Relaxed surfaces of Gd2Mo3O12 (P-421m)

Miller indices refer to the conventional cell with roughly a = 7.4 Å, c = 10.7 Å. A slab's termination, or an adsorbate's site, needn't be the most stable one. Unless it was free, the lattice is the bulk crystal's, which may come from another functional.

A (201) slab (12 Gd, 18 Mo and 72 O atoms), relaxed in r2SCAN with the first 54 atoms held:
102
Lattice="7.4368 0 0 0 22.5987 0 0 0 27.3723" pbc="T T F"
O 3.733 5.316 9.469
O 6.033 21.018 9.546
Mo 2.175 4.555 9.731
O 3.704 16.495 9.813
O 0.301 18.724 9.914
O 2.041 11.832 9.979
O 5.395 11.841 9.952
Gd 1.394 16.751 10.202
O 6.489 16.115 10.453
O 3.418 9.356 10.587
O 7.136 7.125 10.775
O 2.771 0.366 10.909
Gd 5.113 22.328 11.161
O 1.677 4.639 11.411
O 5.76 4.649 11.383
O 4.019 20.355 11.448
O 7.422 22.584 11.549
Mo 5.893 11.926 11.631
O 2.315 18.061 11.817
O 0.014 11.165 11.893
O 5.17 1.918 11.984
Gd 2.324 10.722 12.038
O 5.985 13.607 12.12
Mo 1.544 0.419 12.227
O 0.947 15.491 12.243
Mo 0 7.628 12.437
O 5.122 17.863 12.384
Mo 3.718 18.928 12.437
O 1.403 8.693 12.489
Mo 5.262 3.539 12.646
O 4.666 11.065 12.631
O 2.266 12.949 12.754
Gd 6.042 15.834 12.835
O 1.452 2.039 12.889
O 3.733 15.391 12.98
O 6.033 8.495 13.057
Mo 2.175 14.631 13.242
O 3.704 3.972 13.325
O 0.301 6.201 13.426
O 2.041 21.907 13.491
O 5.395 21.917 13.463
Gd 1.394 4.228 13.713
O 6.489 3.592 13.965
O 3.418 19.431 14.099
O 7.136 17.201 14.287
O 2.771 10.441 14.42
Gd 5.113 9.805 14.672
O 1.677 14.715 14.922
O 5.76 14.724 14.894
O 4.019 7.832 14.959
O 7.422 10.061 15.061
Mo 5.893 22.001 15.143
O 2.315 5.538 15.328
O 0.014 21.24 15.405
O 5.394 1.78 6.419
O 7.209 19.747 7.3
O 2.979 12.855 7.516
Gd 5.228 12.277 7.818
O 4.368 10.267 7.884
O 0.106 12.411 7.854
O 5.744 17.14 7.902
Mo 5.917 1.839 8.032
O 0.137 1.163 8.182
O 2.386 8.259 8.196
O 5.225 14.411 8.415
O 5.926 3.528 8.548
Mo 1.626 12.917 8.648
Gd 2.312 0.689 8.708
O 0.866 5.29 8.805
O 5.092 7.639 8.801
Mo 3.801 8.877 8.896
Mo 0.035 20.189 8.911
O 1.498 21.271 8.93
O 4.673 0.883 9.007
Mo 5.273 16.054 9.115
O 1.442 14.583 9.232
O 2.299 2.838 9.257
Gd 6.046 5.714 9.367
Gd 2.328 20.841 15.507
O 6.018 1.119 15.618
O 5.162 11.971 15.644
Mo 1.553 10.505 15.758
O 0.956 3.075 15.864
O 5.216 5.285 15.946
Mo 3.753 6.367 15.963
Mo 0.081 17.68 15.977
O 1.372 18.919 16.074
O 4.585 21.265 16.069
Gd 6.031 3.268 16.166
Mo 5.343 13.639 16.226
O 2.207 0.429 16.326
O 1.501 12.151 16.451
O 3.854 2.792 16.696
O 6.103 18.298 16.677
Mo 2.197 2.119 16.842
O 2.023 9.425 16.977
O 3.823 14.145 17.018
O 0.647 16.289 16.987
Gd 1.508 14.279 17.055
O 6.696 13.705 17.358
O 3.489 6.808 17.576
O 1.668 2.178 18.453

A (201) slab with H2O added as an adsorbate (12 Gd, 2 H, 18 Mo and 73 O atoms), relaxed in r2SCAN with the first 31 atoms held:
105
Lattice="7.4368 0 0 0 22.5987 0 0 0 27.3723" pbc="T T F"
O 5.394 1.78 6.419
O 7.209 19.747 7.3
O 2.979 12.855 7.516
Gd 5.228 12.277 7.818
O 4.368 10.267 7.884
O 0.106 12.411 7.854
O 5.744 17.14 7.902
Mo 5.917 1.839 8.032
O 0.137 1.163 8.182
O 2.386 8.259 8.196
O 5.225 14.411 8.415
O 5.926 3.528 8.548
Mo 1.626 12.917 8.648
Gd 2.312 0.689 8.708
O 0.866 5.29 8.805
O 5.092 7.639 8.801
Mo 3.801 8.877 8.896
Mo 0.035 20.189 8.911
O 1.498 21.271 8.93
O 4.673 0.883 9.007
Mo 5.273 16.054 9.115
O 1.442 14.583 9.232
O 2.299 2.838 9.257
Gd 6.046 5.714 9.367
O 3.733 5.316 9.469
O 6.033 21.018 9.546
Mo 2.175 4.555 9.731
O 3.704 16.495 9.813
O 0.301 18.724 9.914
O 2.041 11.832 9.979
O 5.395 11.841 9.952
Gd 1.366 16.722 10.28
O 6.5 16.124 10.481
O 3.488 9.365 10.587
O 7.117 7.085 10.821
O 2.79 0.395 10.947
Gd 5.121 22.305 11.11
O 7.416 0.176 11.423
O 1.753 4.611 11.448
O 5.67 4.797 11.431
O 4.099 20.303 11.531
Mo 5.925 11.892 11.649
O 5.251 1.996 11.685
O 2.358 18.003 11.829
O 7.435 11.047 11.893
Gd 2.33 10.647 11.985
Mo 1.504 0.45 12.232
O 6.153 13.541 12.153
O 1.024 15.47 12.222
Mo 5.299 3.504 12.547
Mo 7.37 7.575 12.486
O 1.319 8.653 12.504
Mo 3.726 18.886 12.512
O 3.884 15.241 12.593
O 5.136 17.828 12.64
O 4.67 11.095 12.664
O 2.287 12.882 12.715
Gd 6.148 15.81 12.918
O 1.503 2.009 13.019
O 5.909 8.389 13.077
Mo 2.348 14.587 13.097
O 3.784 3.744 13.381
O 1.814 21.797 13.411
O 5.307 22.181 13.441
O 0.272 6.149 13.477
O 6.571 3.47 13.845
Gd 1.522 4.282 13.757
O 3.259 19.424 14.114
O 2.691 10.227 14.361
O 7.285 16.954 14.526
Gd 5.051 9.77 14.649
O 2.129 14.817 14.819
O 5.613 14.539 14.862
O 2.689 5.679 15.09
O 7.3 9.752 15.235
Mo 5.708 21.993 15.153
O 7.161 21.028 15.331
Gd 2.084 20.821 15.477
Mo 1.394 10.572 15.595
O 1.09 12.31 15.581
O 5.187 11.803 15.688
O 6.068 0.996 15.842
O 4.328 8.034 15.787
O 0.951 3.201 15.877
Gd 6.035 3.215 16.02
O 4.32 21.295 15.985
O 1.994 0.437 16.21
O 5.368 5.293 16.207
Mo 3.893 6.343 16.225
Mo 5.321 13.483 16.242
Mo 0.168 17.525 16.196
O 1.318 18.901 16.265
O 3.83 2.71 16.468
Mo 2.17 2.111 16.756
Gd 1.529 14.115 16.915
O 6.133 17.99 16.894
O 3.805 13.897 17.067
O 1.963 10.19 17.172
O 0.86 16.169 17.165
O 6.69 13.637 17.342
O 3.234 6.319 17.781
H 1.866 11.55 18.328
O 1.797 2.165 18.405
O 1.603 12.43 18.683
H 0.745 12.283 19.094

A (201) slab with H2O added as an adsorbate (12 Gd, 2 H, 18 Mo and 73 O atoms), relaxed in r2SCAN with the first 31 atoms held:
105
Lattice="7.4368 0 0 0 22.5987 0 0 0 27.3723" pbc="T T F"
O 5.394 1.78 6.419
O 7.209 19.747 7.3
O 2.979 12.855 7.516
Gd 5.228 12.277 7.818
O 4.368 10.267 7.884
O 0.106 12.411 7.854
O 5.744 17.14 7.902
Mo 5.917 1.839 8.032
O 0.137 1.163 8.182
O 2.386 8.259 8.196
O 5.225 14.411 8.415
O 5.926 3.528 8.548
Mo 1.626 12.917 8.648
Gd 2.312 0.689 8.708
O 0.866 5.29 8.805
O 5.092 7.639 8.801
Mo 3.801 8.877 8.896
Mo 0.035 20.189 8.911
O 1.498 21.271 8.93
O 4.673 0.883 9.007
Mo 5.273 16.054 9.115
O 1.442 14.583 9.232
O 2.299 2.838 9.257
Gd 6.046 5.714 9.367
O 3.733 5.316 9.469
O 6.033 21.018 9.546
Mo 2.175 4.555 9.731
O 3.704 16.495 9.813
O 0.301 18.724 9.914
O 2.041 11.832 9.979
O 5.395 11.841 9.952
Gd 1.354 16.723 10.274
O 6.494 16.131 10.487
O 3.48 9.363 10.587
O 7.089 7.111 10.818
O 2.793 0.389 10.943
Gd 5.121 22.31 11.109
O 7.418 0.22 11.415
O 1.764 4.627 11.449
O 5.686 4.757 11.418
O 4.046 20.305 11.479
Mo 5.912 11.947 11.646
O 5.22 1.967 11.795
O 2.356 17.986 11.825
O 0.017 11.169 11.899
Gd 2.334 10.647 11.991
O 6.048 13.616 12.14
Mo 1.507 0.483 12.227
O 1.004 15.46 12.234
Mo 7.353 7.598 12.483
O 1.299 8.685 12.514
O 2.408 12.935 12.532
Mo 3.713 18.902 12.487
Mo 5.323 3.513 12.597
O 4.679 11.107 12.648
O 5.152 17.876 12.62
O 3.804 15.372 12.896
Gd 6.125 15.857 12.948
O 1.538 2.055 12.98
O 5.909 8.417 13.099
Mo 2.285 14.561 13.135
O 1.798 21.853 13.439
O 5.351 22.025 13.405
O 3.823 3.802 13.455
O 0.267 6.175 13.467
Gd 1.545 4.326 13.757
O 6.623 3.504 13.851
O 3.243 19.454 14.085
O 2.725 10.297 14.362
O 7.343 16.959 14.525
Gd 5.062 9.855 14.638
O 1.843 14.453 14.844
O 5.641 14.58 14.904
O 7.278 10.185 15.047
O 2.642 5.774 15.114
Mo 5.72 21.976 15.131
O 7.187 21.053 15.413
Gd 2.096 20.841 15.481
O 6.026 1.034 15.69
Mo 1.483 10.327 15.71
O 5.05 11.903 15.748
O 1.018 3.171 15.836
O 4.425 8.088 15.773
O 4.327 21.311 15.986
Gd 6.03 3.24 16.101
O 5.347 5.324 16.069
Mo 3.913 6.411 16.194
Mo 0.236 17.507 16.203
O 2.02 0.444 16.29
Mo 5.341 13.553 16.299
O 1.358 18.903 16.272
O 3.832 2.718 16.583
O 1.657 11.863 16.603
Mo 2.172 2.129 16.793
O 1.771 9.043 16.773
O 6.201 17.926 16.931
Gd 1.62 14.069 17.003
O 0.974 16.154 17.143
O 3.891 14.084 17.195
O 6.797 13.596 17.3
O 3.37 6.341 17.797
O 1.67 2.262 18.435
O 6.699 3.349 18.374
H 0.162 2.997 18.601
H 6.505 4.069 18.981

A (201) slab with H2O added as an adsorbate (12 Gd, 2 H, 18 Mo and 73 O atoms), relaxed in r2SCAN with the first 31 atoms held:
105
Lattice="7.4368 0 0 0 22.5987 0 0 0 27.3723" pbc="T T F"
O 5.394 1.78 6.419
O 7.209 19.747 7.3
O 2.979 12.855 7.516
Gd 5.228 12.277 7.818
O 4.368 10.267 7.884
O 0.106 12.411 7.854
O 5.744 17.14 7.902
Mo 5.917 1.839 8.032
O 0.137 1.163 8.182
O 2.386 8.259 8.196
O 5.225 14.411 8.415
O 5.926 3.528 8.548
Mo 1.626 12.917 8.648
Gd 2.312 0.689 8.708
O 0.866 5.29 8.805
O 5.092 7.639 8.801
Mo 3.801 8.877 8.896
Mo 0.035 20.189 8.911
O 1.498 21.271 8.93
O 4.673 0.883 9.007
Mo 5.273 16.054 9.115
O 1.442 14.583 9.232
O 2.299 2.838 9.257
Gd 6.046 5.714 9.367
O 3.733 5.316 9.469
O 6.033 21.018 9.546
Mo 2.175 4.555 9.731
O 3.704 16.495 9.813
O 0.301 18.724 9.914
O 2.041 11.832 9.979
O 5.395 11.841 9.952
Gd 1.354 16.723 10.274
O 6.493 16.133 10.487
O 3.478 9.365 10.586
O 7.084 7.115 10.818
O 2.794 0.392 10.944
Gd 5.123 22.312 11.109
O 7.42 0.222 11.414
O 1.766 4.628 11.449
O 5.686 4.757 11.418
O 4.042 20.312 11.48
Mo 5.907 11.959 11.647
O 5.222 1.967 11.802
O 2.358 17.987 11.822
O 0.022 11.205 11.908
Gd 2.336 10.656 11.989
O 6.017 13.632 12.136
Mo 1.509 0.488 12.226
O 1.006 15.457 12.231
Mo 7.35 7.603 12.483
O 1.29 8.699 12.511
O 2.45 12.952 12.505
Mo 3.712 18.906 12.487
Mo 5.325 3.515 12.6
O 4.683 11.103 12.646
O 5.155 17.887 12.618
O 3.798 15.402 12.939
O 1.538 2.062 12.976
Gd 6.125 15.866 12.95
O 5.905 8.417 13.103
Mo 2.287 14.563 13.137
O 1.8 21.861 13.443
O 5.363 22.023 13.405
O 3.826 3.805 13.46
O 0.272 6.182 13.465
Gd 1.548 4.331 13.756
O 6.626 3.511 13.852
O 3.24 19.458 14.084
O 2.724 10.31 14.362
O 7.355 16.967 14.519
Gd 5.062 9.863 14.638
O 1.818 14.411 14.836
O 5.654 14.587 14.908
O 7.276 10.204 15.041
O 2.642 5.788 15.105
Mo 5.725 21.986 15.133
O 7.197 21.074 15.427
Gd 2.102 20.85 15.484
O 6.016 1.048 15.685
Mo 1.481 10.324 15.709
O 5.05 11.911 15.743
O 1.023 3.177 15.837
O 4.427 8.099 15.779
O 4.334 21.314 15.986
Gd 6.034 3.255 16.101
O 5.345 5.334 16.054
Mo 3.912 6.419 16.19
Mo 0.249 17.506 16.199
O 2.036 0.456 16.295
Mo 5.345 13.559 16.299
O 1.359 18.911 16.274
O 3.836 2.738 16.595
O 1.664 11.841 16.632
O 1.758 9.017 16.747
Mo 2.178 2.141 16.798
O 6.212 17.91 16.933
Gd 1.621 14.057 17.001
O 0.997 16.151 17.127
O 3.891 14.091 17.188
O 6.799 13.596 17.306
O 3.369 6.337 17.792
O 1.673 2.271 18.44
O 6.713 3.354 18.373
H 0.174 3.01 18.616
H 6.436 3.994 19.034

A (201) slab with NH3 added as an adsorbate (12 Gd, 3 H, 18 Mo, 1 N and 72 O atoms), relaxed in r2SCAN with the first 31 atoms held:
106
Lattice="7.4368 0 0 0 22.5987 0 0 0 27.3723" pbc="T T F"
O 5.394 1.78 6.419
O 7.209 19.747 7.3
O 2.979 12.855 7.516
Gd 5.228 12.277 7.818
O 4.368 10.267 7.884
O 0.106 12.411 7.854
O 5.744 17.14 7.902
Mo 5.917 1.839 8.032
O 0.137 1.163 8.182
O 2.386 8.259 8.196
O 5.225 14.411 8.415
O 5.926 3.528 8.548
Mo 1.626 12.917 8.648
Gd 2.312 0.689 8.708
O 0.866 5.29 8.805
O 5.092 7.639 8.801
Mo 3.801 8.877 8.896
Mo 0.035 20.189 8.911
O 1.498 21.271 8.93
O 4.673 0.883 9.007
Mo 5.273 16.054 9.115
O 1.442 14.583 9.232
O 2.299 2.838 9.257
Gd 6.046 5.714 9.367
O 3.733 5.316 9.469
O 6.033 21.018 9.546
Mo 2.175 4.555 9.731
O 3.704 16.495 9.813
O 0.301 18.724 9.914
O 2.041 11.832 9.979
O 5.395 11.841 9.952
Gd 1.354 16.723 10.275
O 6.493 16.132 10.487
O 3.477 9.365 10.586
O 7.092 7.117 10.816
O 2.794 0.386 10.94
Gd 5.124 22.319 11.108
O 7.417 0.252 11.417
O 5.672 4.784 11.42
O 1.771 4.616 11.452
O 4.053 20.315 11.492
Mo 5.907 11.963 11.646
O 5.203 1.989 11.75
O 2.361 17.991 11.817
O 0.024 11.214 11.91
Gd 2.337 10.656 11.991
O 6.008 13.636 12.134
Mo 1.513 0.481 12.228
O 1.008 15.456 12.232
Mo 7.359 7.595 12.483
O 1.295 8.696 12.515
O 2.468 12.958 12.493
Mo 3.716 18.905 12.488
Mo 5.325 3.517 12.579
O 4.685 11.101 12.642
O 5.159 17.885 12.615
O 1.576 2.039 13.009
O 3.795 15.411 12.965
Gd 6.126 15.867 12.955
O 5.915 8.406 13.11
Mo 2.288 14.56 13.14
O 1.785 21.825 13.416
O 5.338 22.071 13.412
O 3.845 3.795 13.476
O 0.284 6.169 13.457
O 6.649 3.476 13.805
Gd 1.556 4.316 13.771
O 3.244 19.446 14.089
O 2.73 10.313 14.364
O 7.357 16.966 14.522
Gd 5.071 9.869 14.633
O 1.804 14.387 14.834
O 5.664 14.582 14.911
O 7.285 10.219 15.035
O 2.643 5.806 15.09
Mo 5.711 21.982 15.138
O 7.174 21.046 15.397
Gd 2.086 20.845 15.473
O 6.026 1.023 15.737
Mo 1.487 10.319 15.712
O 5.054 11.91 15.747
O 4.426 8.117 15.779
O 0.992 3.204 15.877
O 5.374 5.356 15.933
Gd 6.004 3.252 16.045
O 4.319 21.306 15.985
O 2.005 0.452 16.249
Mo 3.94 6.421 16.151
Mo 0.251 17.5 16.205
Mo 5.35 13.557 16.303
O 1.354 18.91 16.284
O 3.82 2.733 16.569
O 1.675 11.826 16.649
O 1.745 8.999 16.738
Mo 2.161 2.128 16.798
O 6.214 17.892 16.944
Gd 1.625 14.048 17.003
O 1.007 16.144 17.124
O 3.895 14.091 17.189
O 6.803 13.59 17.313
O 3.447 6.287 17.768
N 6.589 3.703 18.436
O 1.74 2.188 18.453
H 6.926 4.657 18.54
H 7.342 3.1 18.769
H 5.803 3.609 19.071

A (201) slab with NH3 added as an adsorbate (12 Gd, 3 H, 18 Mo, 1 N and 72 O atoms), relaxed in r2SCAN with the first 31 atoms held:
106
Lattice="7.4368 0 0 0 22.5987 0 0 0 27.3723" pbc="T T F"
O 5.394 1.78 6.419
O 7.209 19.747 7.3
O 2.979 12.855 7.516
Gd 5.228 12.277 7.818
O 4.368 10.267 7.884
O 0.106 12.411 7.854
O 5.744 17.14 7.902
Mo 5.917 1.839 8.032
O 0.137 1.163 8.182
O 2.386 8.259 8.196
O 5.225 14.411 8.415
O 5.926 3.528 8.548
Mo 1.626 12.917 8.648
Gd 2.312 0.689 8.708
O 0.866 5.29 8.805
O 5.092 7.639 8.801
Mo 3.801 8.877 8.896
Mo 0.035 20.189 8.911
O 1.498 21.271 8.93
O 4.673 0.883 9.007
Mo 5.273 16.054 9.115
O 1.442 14.583 9.232
O 2.299 2.838 9.257
Gd 6.046 5.714 9.367
O 3.733 5.316 9.469
O 6.033 21.018 9.546
Mo 2.175 4.555 9.731
O 3.704 16.495 9.813
O 0.301 18.724 9.914
O 2.041 11.832 9.979
O 5.395 11.841 9.952
Gd 1.355 16.724 10.273
O 6.494 16.131 10.487
O 3.479 9.364 10.587
O 7.093 7.118 10.815
O 2.793 0.384 10.941
Gd 5.126 22.323 11.108
O 7.416 0.259 11.418
O 5.668 4.793 11.424
O 1.773 4.616 11.452
O 4.063 20.319 11.503
Mo 5.91 11.954 11.646
O 5.193 1.996 11.744
O 2.364 17.996 11.814
O 0.02 11.19 11.903
Gd 2.333 10.649 11.99
O 6.03 13.625 12.139
Mo 1.514 0.481 12.229
O 1.009 15.461 12.233
Mo 7.357 7.592 12.483
O 1.296 8.689 12.52
O 2.44 12.947 12.507
Mo 3.718 18.904 12.492
Mo 5.322 3.521 12.579
O 4.682 11.102 12.643
O 5.156 17.879 12.622
O 3.802 15.391 12.93
O 1.583 2.037 13.013
Gd 6.128 15.861 12.952
O 5.913 8.405 13.11
Mo 2.288 14.56 13.135
O 1.783 21.822 13.416
O 5.335 22.098 13.418
O 3.848 3.799 13.488
O 0.277 6.164 13.456
O 6.649 3.469 13.801
Gd 1.557 4.317 13.768
O 3.24 19.441 14.093
O 2.727 10.309 14.363
O 7.351 16.963 14.526
Gd 5.067 9.864 14.633
O 1.825 14.413 14.837
O 5.652 14.584 14.909
O 7.28 10.216 15.035
O 2.637 5.796 15.106
Mo 5.71 21.986 15.142
O 7.17 21.042 15.386
Gd 2.083 20.842 15.471
Mo 1.483 10.322 15.709
O 5.05 11.909 15.745
O 6.035 1.019 15.762
O 4.422 8.112 15.782
O 0.985 3.202 15.861
Gd 6.001 3.248 16.047
O 5.368 5.355 15.96
O 4.316 21.306 15.982
O 2.001 0.449 16.246
Mo 3.932 6.419 16.165
Mo 0.243 17.5 16.208
Mo 5.346 13.555 16.301
O 1.344 18.911 16.287
O 3.814 2.728 16.564
O 1.671 11.836 16.636
O 1.747 9.01 16.744
Mo 2.152 2.128 16.783
O 6.205 17.891 16.945
Gd 1.625 14.053 17
O 1 16.146 17.132
O 3.894 14.087 17.194
O 6.802 13.591 17.305
O 3.444 6.293 17.786
O 1.708 2.208 18.431
N 6.545 3.642 18.455
H 6.668 4.639 18.6
H 7.411 3.188 18.751
H 5.81 3.352 19.091

A (201) slab (12 Gd, 18 Mo and 72 O atoms), relaxed in r2SCAN with the first 31 atoms held:
102
Lattice="7.4368 0 0 0 22.5987 0 0 0 27.3723" pbc="T T F"
O 5.394 1.78 6.419
O 7.209 19.747 7.3
O 2.979 12.855 7.516
Gd 5.228 12.277 7.818
O 4.368 10.267 7.884
O 0.106 12.411 7.854
O 5.744 17.14 7.902
Mo 5.917 1.839 8.032
O 0.137 1.163 8.182
O 2.386 8.259 8.196
O 5.225 14.411 8.415
O 5.926 3.528 8.548
Mo 1.626 12.917 8.648
Gd 2.312 0.689 8.708
O 0.866 5.29 8.805
O 5.092 7.639 8.801
Mo 3.801 8.877 8.896
Mo 0.035 20.189 8.911
O 1.498 21.271 8.93
O 4.673 0.883 9.007
Mo 5.273 16.054 9.115
O 1.442 14.583 9.232
O 2.299 2.838 9.257
Gd 6.046 5.714 9.367
O 3.733 5.316 9.469
O 6.033 21.018 9.546
Mo 2.175 4.555 9.731
O 3.704 16.495 9.813
O 0.301 18.724 9.914
O 2.041 11.832 9.979
O 5.395 11.841 9.952
Gd 1.356 16.721 10.276
O 6.494 16.131 10.486
O 3.48 9.363 10.587
O 7.097 7.107 10.82
O 2.79 0.398 10.945
Gd 5.121 22.312 11.107
O 7.414 0.233 11.414
O 1.761 4.618 11.449
O 5.682 4.785 11.424
O 4.062 20.315 11.504
Mo 5.914 11.949 11.645
O 5.216 1.991 11.725
O 2.361 17.994 11.819
O 0.023 11.18 11.899
Gd 2.336 10.648 11.993
O 6.039 13.618 12.14
Mo 1.504 0.481 12.229
O 1.011 15.457 12.232
Mo 7.359 7.589 12.487
O 1.303 8.679 12.52
O 2.435 12.94 12.52
Mo 3.716 18.901 12.495
Mo 5.308 3.512 12.564
O 4.687 11.098 12.644
O 5.153 17.875 12.624
O 3.806 15.384 12.92
O 1.536 2.04 13.014
Gd 6.131 15.856 12.952
O 5.917 8.411 13.098
Mo 2.29 14.559 13.138
O 3.808 3.786 13.416
O 1.788 21.823 13.412
O 5.331 22.117 13.423
O 0.266 6.162 13.473
O 6.597 3.472 13.841
Gd 1.548 4.322 13.771
O 3.244 19.443 14.095
O 2.736 10.302 14.357
O 7.355 16.965 14.517
Gd 5.072 9.858 14.639
O 1.834 14.428 14.841
O 5.655 14.581 14.905
O 7.287 10.194 15.036
O 2.7 5.765 15.074
Mo 5.715 21.991 15.144
O 7.172 21.042 15.372
Gd 2.088 20.847 15.474
Mo 1.492 10.326 15.704
O 5.059 11.905 15.744
O 6.053 1.019 15.777
O 4.458 8.079 15.769
O 0.976 3.229 15.879
Gd 6.051 3.239 16.021
O 4.325 21.305 15.983
O 5.384 5.309 16.118
O 2.017 0.465 16.199
Mo 3.942 6.405 16.189
Mo 0.241 17.505 16.199
Mo 5.351 13.553 16.298
O 1.342 18.916 16.279
O 3.852 2.734 16.509
O 1.67 11.851 16.613
Mo 2.187 2.135 16.763
O 1.777 9.029 16.751
O 6.2 17.898 16.928
Gd 1.629 14.062 17.007
O 0.994 16.152 17.127
O 3.899 14.085 17.19
O 6.806 13.594 17.302
O 3.344 6.355 17.767
O 1.788 2.172 18.407
